Relaxed crystal structures

Er3Cu3Sb4 (I-43d), relaxed in r2SCAN:
{"group": "I-43d", "cell": {"a": 9.489}, "sites": [["Er", "12a", 0.375, 0, 0.25], ["Cu", "12b", 0.875, 0, 0.25], ["Sb", "16c", 0.0788, 0.0788, 0.0788]]}

Er2GaS (Cmcm), relaxed in r2SCAN:
{"group": "Cmcm", "cell": {"a": 4.066, "b": 21.527, "c": 3.929}, "sites": [["Er", "4c", 0, 0.0684, 0.25], ["Er", "4c", 0, 0.318, 0.25], ["Ga", "4c", 0, 0.4606, 0.25], ["S", "4c", 0, 0.1927, 0.25]]}
